Relaxed surfaces of Cu2O6BaSr3 (Pmm2)

Miller indices refer to the conventional cell with roughly a = 3.6 Å, b = 3.9 Å, c = 12.8 Å. A slab's termination, or an adsorbate's site, needn't be the most stable one. Unless it was free, the lattice is the bulk crystal's, which may come from another functional.

A (001) slab (2 Ba, 4 Cu, 12 O and 6 Sr atoms), relaxed in r2SCAN with the first 8 atoms held:
24
Lattice="5.3542 0 0 -0.5448 5.3264 0 0 0 25.9591" pbc="T T F"
Sr 0 0 11.729
Sr 2.405 2.663 11.729
O 2.677 0 11.824
O -0.272 2.663 11.824
O 0 0 14.212
O 2.405 2.663 14.212
Sr 2.677 0 14.307
Sr -0.272 2.663 14.307
Ba 0 0 7.893
Ba 2.405 2.663 7.893
O 2.677 0 7.966
O -0.272 2.663 7.966
Cu 2.677 0 9.894
O 1.202 1.332 9.892
Cu -0.272 2.663 9.894
O 3.607 3.995 9.892
Cu 0 0 16.15
O 3.879 1.332 16.165
Cu 2.405 2.663 16.15
O 0.93 3.995 16.165
Sr 2.677 0 17.973
Sr -0.272 2.663 17.973
O 0 0 18.067
O 2.405 2.663 18.067
